Relaxed structures from a DFT study of Rh on Si's site at the Frank partial of interstitial type in Si (Fd-3m)

They can include metastable forms and reference structures, such as a clean host or a free molecule. Learned potentials proposed many of the starting structures, and made any amorphous part.

The defect in the dipole's cell (RhSi623, charge +1), relaxed in r2SCAN:
624
Lattice="20.0514 -20.3168 -0.0005 20.2121 20.3168 -0.0013 0 0 15.3992" pbc="T T T"
Si 25.359 -12.396 0.013
Si 25.38 -10.051 0.041
Si 18.661 -9.751 0.02
Si 14.13 -9.149 0.013
Si 20.912 -9.003 0.032
Si 14.148 -6.76 0.044
Si 23.337 5.918 0.046
Si 25.567 6.803 0.025
Si 18.801 9.018 0.03
Si 21.048 9.771 0.01
Si 14.323 10.047 0.048
Si 14.333 12.39 0.02
Si 27.666 -9.526 0.076
Si 27.67 -7.141 0.077
Si 20.948 -6.649 0.06
Si 29.933 -6.561 0.068
Si 23.233 -5.96 0.068
Si 16.385 -5.892 0.061
Si 29.967 -4.164 0.072
Si 23.3 -3.58 0.089
Si 16.401 -3.513 0.104
Si 25.61 -2.885 0.093
Si 11.807 -2.809 0.117
Si 18.683 -2.735 0.104
Si 25.697 -0.458 0.132
Si 21.023 0.379 0.149
Si 21.055 2.752 0.097
Si 27.895 2.945 0.076
Si 23.332 3.537 0.082
Si 16.46 3.599 0.119
Si 16.5 5.974 0.083
Si 9.777 6.551 0.117
Si 18.779 6.666 0.061
Si 12.043 7.128 0.1
Si 12.041 9.508 0.078
Si 18.739 -0.364 0.164
Si 27.956 0.48 0.225
Si 14.171 2.889 0.151
Si 9.754 4.154 0.168
Si 14.183 0.469 0.265
Si 11.917 -0.296 0.422
Si 8.279 -1.337 1.476
Si 5.989 -1.137 1.609
Si 31.441 1.42 1.567
Si 33.63 -1.103 1.716
Si 5.928 1.124 1.671
Si 33.695 1.168 1.743
Si 19.707 -19.147 1.787
Si 6.382 -4.761 1.847
Si 8.501 -3.631 1.844
Si 35.751 -1.949 1.784
Si 3.814 1.952 1.762
Si 37.769 1.981 1.789
Si 22.12 16.009 1.845
Si 22.052 18.35 1.753
Si 19.899 19.158 1.784
Si 24.108 -16.065 1.882
Si 17.547 -15.992 1.869
Si 19.745 -15.204 1.877
Si 26.44 -13.257 1.938
Si 13.101 -13.167 1.891
Si 19.753 -12.872 1.91
Si 15.281 -12.207 1.907
Si 21.989 -12.146 1.922
Si 15.29 -9.853 1.934
Si 10.815 -9.558 1.904
Si 17.519 -9.004 1.948
Si 10.863 -7.179 1.895
Si 33.324 -4.734 1.904
Si 35.618 -4.256 1.886
Si 31.223 3.721 1.865
Si 6.354 4.734 1.9
Si 33.323 4.828 1.871
Si 28.84 7.246 1.91
Si 22.198 9.034 1.937
Si 28.89 9.622 1.903
Si 24.424 9.897 1.92
Si 17.703 12.15 1.92
Si 24.429 12.254 1.888
Si 19.936 12.882 1.9
Si 26.613 13.229 1.871
Si 13.25 13.256 1.942
Si 19.928 15.213 1.867
Si 28.743 -10.449 2.007
Si 22.018 -9.809 1.954
Si 24.295 -9.184 1.968
Si 31.001 -7.502 1.992
Si 24.326 -6.819 1.991
Si 17.541 -6.644 1.98
Si 26.608 -6.207 2.003
Si 12.989 -6.023 1.973
Si 19.807 -5.872 1.988
Si 26.67 -3.801 2.022
Si 12.978 -3.589 2.032
Si 19.85 -3.508 2.018
Si 28.954 -3.184 2.047
Si 22.149 -2.78 2.017
Si 15.243 -2.734 2.037
Si 22.22 -0.405 2.049
Si 17.609 2.796 2.044
Si 24.501 2.759 2.006
Si 19.898 3.528 2.019
Si 26.736 3.656 2.013
Si 19.924 5.892 1.987
Si 26.725 6.086 1.959
Si 13.111 6.196 2.029
Si 22.185 6.672 1.968
Si 15.391 6.818 2.005
Si 8.694 7.487 2.026
Si 15.412 9.181 1.974
Si 17.686 9.814 1.953
Si 10.958 10.434 1.999
Si 17.592 0.42 2.095
Si 24.525 0.358 2.061
Si 10.79 3.149 2.127
Si 13.072 3.79 2.067
Si 29.094 -0.755 2.17
Si 15.32 -0.341 2.16
Si 10.869 0.712 2.425
Si 8.809 -0.068 3.34
Si 30.931 0.175 3.46
Si 5.007 -1.924 3.557
Si 7.129 1.593 3.59
Si 20.714 -18.346 3.724
Si 32.525 -1.567 3.689
Si 2.847 -1.159 3.669
Si 36.779 -1.145 3.707
Si 2.806 1.155 3.69
Si 36.793 1.171 3.724
Si 34.652 1.959 3.673
Si 18.875 18.353 3.709
Si 20.816 -16.003 3.799
Si 23.037 -15.269 3.81
Si 16.463 -15.217 3.802
Si 23.075 -12.954 3.845
Si 16.437 -12.895 3.831
Si 18.65 -12.093 3.84
Si 11.967 -10.212 3.83
Si 9.712 -6.531 3.81
Si 5.175 -4.213 3.763
Si 9.729 -4.14 3.792
Si 32.262 -3.87 3.829
Si 7.437 3.877 3.822
Si 29.992 4.199 3.805
Si 34.506 4.255 3.795
Si 30.003 6.587 3.817
Si 32.136 7.741 3.818
Si 27.741 10.265 3.829
Si 21.049 12.113 3.828
Si 27.787 12.63 3.804
Si 23.26 12.925 3.81
Si 16.611 12.953 3.843
Si 23.218 15.247 3.775
Si 16.638 15.268 3.812
Si 18.851 16.01 3.789
Si 25.356 -12.398 3.864
Si 25.376 -10.054 3.892
Si 18.66 -9.751 3.871
Si 27.662 -9.529 3.927
Si 14.13 -9.152 3.862
Si 20.91 -9.005 3.882
Si 27.665 -7.146 3.93
Si 14.149 -6.761 3.893
Si 20.942 -6.653 3.91
Si 29.933 -6.579 3.937
Si 23.224 -5.967 3.918
Si 16.387 -5.891 3.909
Si 23.282 -3.588 3.943
Si 25.576 -2.887 3.948
Si 18.689 -2.735 3.947
Si 21.059 2.75 3.942
Si 27.942 2.853 3.913
Si 23.335 3.532 3.928
Si 23.339 5.915 3.894
Si 16.501 5.973 3.931
Si 18.78 6.666 3.91
Si 25.566 6.806 3.883
Si 12.042 7.131 3.948
Si 18.801 9.017 3.879
Si 25.581 9.197 3.85
Si 12.039 9.513 3.924
Si 21.048 9.772 3.86
Si 14.324 10.046 3.896
Si 14.334 12.389 3.864
Si 29.954 -4.186 3.959
Si 16.404 -3.512 3.951
Si 11.807 -2.81 3.967
Si 25.646 -0.463 4.012
Si 18.756 -0.364 3.999
Si 21.048 0.377 3.974
Si 14.172 2.887 3.999
Si 16.46 3.598 3.966
Si 9.753 4.154 4.018
Si 9.776 6.551 3.966
Si 27.952 0.32 4.064
Si 14.183 0.468 4.112
Si 11.917 -0.297 4.271
Si 8.274 -1.338 5.327
Si 5.983 -1.136 5.462
Si 5.924 1.125 5.523
Si 31.362 1.381 5.485
Si 33.711 -1.102 5.619
Si 33.648 1.162 5.565
Si 3.808 1.95 5.617
Si 22.044 18.352 5.603
Si 19.889 19.158 5.636
Si 19.705 -19.148 5.658
Si 24.105 -16.067 5.733
Si 17.545 -15.995 5.724
Si 19.743 -15.207 5.73
Si 13.088 -13.188 5.745
Si 10.864 -7.184 5.744
Si 6.38 -4.76 5.699
Si 35.621 -4.253 5.736
Si 8.5 -3.631 5.694
Si 35.816 -1.948 5.652
Si 37.767 1.978 5.67
Si 31.192 3.69 5.728
Si 33.311 4.804 5.731
Si 28.895 9.603 5.749
Si 24.428 12.256 5.74
Si 19.935 12.884 5.749
Si 26.611 13.231 5.725
Si 19.928 15.216 5.717
Si 22.12 16.011 5.695
Si 26.438 -13.259 5.788
Si 19.751 -12.874 5.762
Si 15.271 -12.22 5.759
Si 21.987 -12.148 5.774
Si 15.283 -9.864 5.786
Si 22.015 -9.812 5.804
Si 10.817 -9.564 5.754
Si 24.291 -9.187 5.818
Si 17.512 -9.012 5.799
Si 24.317 -6.823 5.842
Si 17.534 -6.65 5.831
Si 12.989 -6.025 5.822
Si 19.798 -5.878 5.838
Si 33.33 -4.743 5.752
Si 26.751 3.612 5.836
Si 6.352 4.733 5.75
Si 19.924 5.891 5.835
Si 26.731 6.053 5.8
Si 22.185 6.67 5.816
Si 28.848 7.221 5.753
Si 22.197 9.034 5.787
Si 15.413 9.179 5.821
Si 17.687 9.813 5.801
Si 24.422 9.899 5.772
Si 17.703 12.149 5.769
Si 13.254 13.246 5.789
Si 28.742 -10.452 5.856
Si 31.006 -7.516 5.85
Si 26.599 -6.211 5.857
Si 26.643 -3.802 5.873
Si 12.979 -3.59 5.88
Si 19.837 -3.514 5.869
Si 28.923 -3.169 5.905
Si 22.13 -2.787 5.869
Si 15.244 -2.735 5.884
Si 22.182 -0.41 5.904
Si 24.466 0.35 5.916
Si 17.598 0.419 5.934
Si 24.496 2.75 5.852
Si 17.609 2.795 5.891
Si 19.897 3.527 5.865
Si 13.074 3.789 5.914
Si 13.112 6.194 5.874
Si 15.392 6.816 5.853
Si 8.693 7.485 5.876
Si 10.96 10.424 5.853
Si 15.324 -0.341 6.003
Si 10.791 3.148 5.976
Si 28.87 -0.721 6.143
Si 10.873 0.711 6.273
Si 8.814 -0.068 7.186
Si 30.821 0.052 7.315
Si 4.995 -1.922 7.409
Si 7.135 1.593 7.437
Si 32.507 -1.595 7.532
Si 2.832 -1.16 7.526
Si 2.804 1.153 7.549
Si 34.558 1.935 7.542
Si 20.712 -18.349 7.589
Si 5.171 -4.21 7.613
Si 9.731 -4.141 7.641
Si 36.796 -1.143 7.586
Si 36.729 1.171 7.585
Si 23.215 15.249 7.627
Si 18.851 16.011 7.64
Si 18.887 18.355 7.576
Si 20.814 -16.006 7.653
Si 23.034 -15.27 7.662
Si 16.454 -15.231 7.657
Si 23.073 -12.956 7.696
Si 16.426 -12.908 7.683
Si 25.354 -12.401 7.714
Si 18.64 -12.101 7.691
Si 11.963 -10.222 7.682
Si 25.373 -10.058 7.742
Si 18.653 -9.76 7.721
Si 14.125 -9.158 7.713
Si 20.902 -9.013 7.732
Si 14.145 -6.766 7.744
Si 9.713 -6.532 7.658
Si 32.253 -3.894 7.676
Si 7.438 3.877 7.67
Si 29.962 4.173 7.668
Si 34.492 4.235 7.656
Si 23.338 5.914 7.741
Si 29.994 6.569 7.676
Si 25.57 6.794 7.722
Si 32.126 7.729 7.671
Si 18.8 9.017 7.729
Si 25.585 9.187 7.695
Si 21.047 9.772 7.709
Si 14.326 10.041 7.744
Si 27.747 10.253 7.675
Si 21.046 12.114 7.678
Si 14.339 12.385 7.713
Si 27.79 12.621 7.652
Si 23.256 12.928 7.66
Si 16.615 12.951 7.693
Si 16.64 15.267 7.661
Si 27.66 -9.535 7.778
Si 27.658 -7.152 7.78
Si 20.931 -6.662 7.761
Si 29.924 -6.584 7.782
Si 23.211 -5.976 7.77
Si 16.382 -5.895 7.76
Si 29.939 -4.186 7.802
Si 23.258 -3.6 7.795
Si 16.398 -3.516 7.802
Si 25.544 -2.896 7.803
Si 11.809 -2.81 7.816
Si 18.68 -2.738 7.799
Si 18.735 -0.366 7.85
Si 21.015 0.377 7.825
Si 21.052 2.749 7.79
Si 27.898 2.829 7.778
Si 14.173 2.888 7.848
Si 23.329 3.532 7.771
Si 16.462 3.597 7.816
Si 16.501 5.973 7.781
Si 9.777 6.549 7.816
Si 18.78 6.665 7.759
Si 12.045 7.121 7.796
Si 12.045 9.499 7.771
Si 25.534 -0.474 7.889
Si 9.754 4.153 7.867
Si 27.792 0.298 7.983
Si 14.189 0.469 7.96
Si 11.922 -0.297 8.119
Si 8.278 -1.338 9.173
Si 5.988 -1.137 9.307
Si 5.936 1.125 9.371
Si 31.225 1.288 9.384
Si 19.674 -19.148 9.51
Si 6.381 -4.76 9.545
Si 8.502 -3.631 9.542
Si 35.787 -1.946 9.512
Si 33.669 -1.122 9.479
Si 33.537 1.137 9.451
Si 3.824 1.951 9.463
Si 37.724 1.969 9.527
Si 22.116 16.011 9.548
Si 22.034 18.353 9.467
Si 19.876 19.157 9.51
Si 24.108 -16.066 9.582
Si 17.537 -16.002 9.58
Si 19.737 -15.211 9.582
Si 26.439 -13.26 9.638
Si 13.074 -13.208 9.597
Si 19.746 -12.878 9.612
Si 15.259 -12.232 9.61
Si 21.983 -12.152 9.623
Si 15.277 -9.873 9.636
Si 10.814 -9.566 9.604
Si 17.506 -9.018 9.649
Si 10.863 -7.185 9.594
Si 33.337 -4.756 9.599
Si 35.622 -4.255 9.583
Si 31.165 3.627 9.58
Si 6.355 4.732 9.6
Si 33.287 4.776 9.587
Si 28.848 7.212 9.61
Si 22.197 9.033 9.635
Si 28.895 9.597 9.603
Si 24.423 9.897 9.615
Si 17.701 12.151 9.623
Si 24.428 12.254 9.586
Si 19.933 12.884 9.602
Si 13.258 13.236 9.637
Si 26.611 13.231 9.568
Si 19.924 15.217 9.57
Si 28.742 -10.456 9.706
Si 22.01 -9.816 9.654
Si 24.287 -9.193 9.668
Si 31.012 -7.538 9.682
Si 24.311 -6.829 9.692
Si 17.528 -6.656 9.681
Si 26.593 -6.22 9.707
Si 12.988 -6.026 9.672
Si 19.791 -5.884 9.69
Si 26.625 -3.811 9.721
Si 12.978 -3.591 9.731
Si 19.827 -3.52 9.721
Si 28.909 -3.194 9.748
Si 22.115 -2.791 9.723
Si 15.243 -2.735 9.736
Si 17.608 2.795 9.742
Si 24.471 2.752 9.705
Si 19.897 3.527 9.716
Si 26.725 3.619 9.69
Si 19.924 5.891 9.685
Si 26.723 6.056 9.651
Si 13.112 6.194 9.727
Si 22.185 6.67 9.665
Si 15.393 6.817 9.704
Si 8.693 7.482 9.726
Si 15.412 9.181 9.674
Si 17.686 9.814 9.653
Si 10.963 10.409 9.693
Si 22.13 -0.413 9.762
Si 17.595 0.419 9.792
Si 24.385 0.355 9.778
Si 10.792 3.148 9.826
Si 13.075 3.788 9.765
Si 15.322 -0.341 9.857
Si 28.781 -0.744 9.976
Si 10.875 0.711 10.122
Si 8.816 -0.07 11.035
Si 5.009 -1.925 11.255
Si 30.707 -0.064 11.334
Si 7.14 1.593 11.288
Si 20.725 -18.347 11.419
Si 32.489 -1.612 11.415
Si 2.85 -1.16 11.371
Si 2.815 1.153 11.386
Si 36.677 1.167 11.443
Si 34.49 1.916 11.415
Si 18.842 18.358 11.442
Si 20.819 -16.005 11.499
Si 23.038 -15.269 11.51
Si 16.441 -15.237 11.507
Si 23.074 -12.955 11.544
Si 16.421 -12.912 11.532
Si 18.637 -12.104 11.54
Si 11.963 -10.22 11.531
Si 9.712 -6.53 11.506
Si 5.175 -4.214 11.462
Si 9.73 -4.139 11.49
Si 32.269 -3.914 11.523
Si 36.735 -1.149 11.466
Si 7.44 3.877 11.521
Si 29.962 4.149 11.525
Si 34.477 4.223 11.511
Si 30.002 6.555 11.531
Si 32.124 7.731 11.521
Si 25.58 9.195 11.543
Si 27.74 10.264 11.518
Si 21.048 12.112 11.527
Si 27.787 12.629 11.498
Si 23.259 12.924 11.508
Si 16.609 12.954 11.546
Si 23.218 15.246 11.475
Si 16.632 15.27 11.516
Si 18.843 16.012 11.493
Si 25.355 -12.402 11.563
Si 25.374 -10.06 11.591
Si 18.651 -9.762 11.571
Si 27.659 -9.539 11.627
Si 14.125 -9.157 11.563
Si 20.901 -9.014 11.582
Si 27.662 -7.16 11.626
Si 14.145 -6.765 11.594
Si 20.93 -6.663 11.611
Si 29.936 -6.628 11.609
Si 23.21 -5.977 11.62
Si 16.382 -5.895 11.611
Si 29.966 -4.255 11.604
Si 23.255 -3.602 11.645
Si 21.048 2.751 11.646
Si 27.881 2.833 11.619
Si 23.323 3.536 11.629
Si 23.334 5.917 11.594
Si 16.501 5.974 11.632
Si 18.78 6.665 11.609
Si 25.563 6.805 11.569
Si 12.044 7.126 11.648
Si 18.801 9.017 11.579
Si 12.042 9.506 11.626
Si 21.048 9.77 11.559
Si 14.324 10.046 11.597
Si 14.333 12.391 11.572
Si 16.398 -3.515 11.654
Si 25.538 -2.894 11.651
Si 11.808 -2.809 11.666
Si 18.68 -2.737 11.654
Si 25.48 -0.473 11.721
Si 18.734 -0.366 11.713
Si 21.014 0.378 11.698
Si 14.173 2.888 11.7
Si 16.462 3.598 11.667
Si 9.756 4.154 11.717
Si 9.778 6.55 11.666
Si 27.708 0.309 11.788
Si 14.187 0.469 11.812
Si 11.92 -0.296 11.97
Si 8.281 -1.338 13.025
Si 5.992 -1.137 13.157
Si 5.934 1.124 13.218
Si 19.703 -19.149 13.337
Si 33.479 1.12 13.329
Si 3.821 1.952 13.309
Si 37.762 1.976 13.338
Si 22.049 18.349 13.304
Si 19.896 19.156 13.341
Si 24.109 -16.066 13.431
Si 17.549 -15.997 13.42
Si 19.746 -15.204 13.426
Si 13.075 -13.199 13.446
Si 10.862 -7.18 13.442
Si 6.382 -4.761 13.396
Si 35.61 -4.255 13.44
Si 8.502 -3.631 13.393
Si 35.697 -1.941 13.396
Si 33.545 -1.142 13.425
Si 29.174 -0.722 13.421
Si 6.355 4.733 13.45
Si 33.273 4.784 13.434
Si 28.842 7.234 13.446
Si 28.891 9.614 13.442
Si 24.429 12.254 13.437
Si 19.935 12.882 13.45
Si 26.612 13.23 13.419
Si 19.926 15.214 13.417
Si 22.119 16.008 13.395
Si 26.439 -13.259 13.488
Si 19.753 -12.872 13.459
Si 15.261 -12.227 13.459
Si 21.99 -12.144 13.472
Si 15.28 -9.868 13.485
Si 22.02 -9.806 13.503
Si 10.814 -9.559 13.45
Si 24.299 -9.18 13.517
Si 17.51 -9.014 13.499
Si 31.004 -7.523 13.547
Si 24.332 -6.812 13.538
Si 17.532 -6.652 13.531
Si 26.62 -6.196 13.55
Si 12.988 -6.023 13.521
Si 19.797 -5.879 13.541
Si 33.32 -4.739 13.475
Si 26.684 -3.776 13.549
Si 28.999 -3.187 13.493
Si 26.725 3.646 13.53
Si 31.151 3.634 13.455
Si 19.923 5.892 13.537
Si 26.722 6.077 13.495
Si 22.184 6.672 13.518
Si 22.197 9.034 13.487
Si 15.412 9.182 13.524
Si 17.686 9.813 13.502
Si 24.423 9.897 13.467
Si 17.702 12.15 13.471
Si 13.248 13.251 13.498
Si 28.742 -10.455 13.556
Si 12.978 -3.589 13.581
Si 19.836 -3.515 13.574
Si 22.128 -2.786 13.578
Si 15.242 -2.734 13.587
Si 22.161 -0.41 13.631
Si 17.591 0.42 13.648
Si 31.169 1.259 13.568
Si 17.607 2.796 13.595
Si 24.481 2.759 13.558
Si 19.896 3.528 13.571
Si 13.074 3.79 13.616
Si 13.112 6.196 13.578
Si 15.392 6.818 13.554
Si 8.694 7.483 13.576
Si 10.959 10.42 13.552
Si 15.319 -0.34 13.711
Si 24.433 0.359 13.652
Si 10.792 3.149 13.677
Si 10.873 0.713 13.973
Si 8.814 -0.068 14.887
Si 5.009 -1.924 15.105
Si 7.135 1.593 15.139
Si 2.849 -1.16 15.217
Si 2.813 1.153 15.234
Si 34.599 1.937 15.197
Si 20.724 -18.344 15.263
Si 20.82 -16.002 15.347
Si 16.458 -15.223 15.346
Si 5.175 -4.213 15.312
Si 9.73 -4.14 15.341
Si 32.187 -1.456 15.314
Si 36.784 -1.149 15.275
Si 36.76 1.168 15.253
Si 34.501 4.238 15.336
Si 27.788 12.627 15.349
Si 23.218 15.246 15.324
Si 18.848 16.006 15.339
Si 18.878 18.349 15.268
Si 23.04 -15.266 15.359
Si 23.078 -12.951 15.394
Si 16.434 -12.899 15.377
Si 18.648 -12.094 15.387
Si 11.967 -10.205 15.379
Si 9.712 -6.531 15.358
Si 32.281 -3.805 15.392
Rh 30.236 0.091 15.375
Si 7.438 3.877 15.371
Si 29.966 4.246 15.381
Si 29.995 6.62 15.375
Si 32.133 7.752 15.371
Si 25.582 9.194 15.395
Si 27.744 10.261 15.37
Si 21.049 12.112 15.377
Si 23.26 12.924 15.359
Si 16.61 12.951 15.394
Si 16.635 15.266 15.362
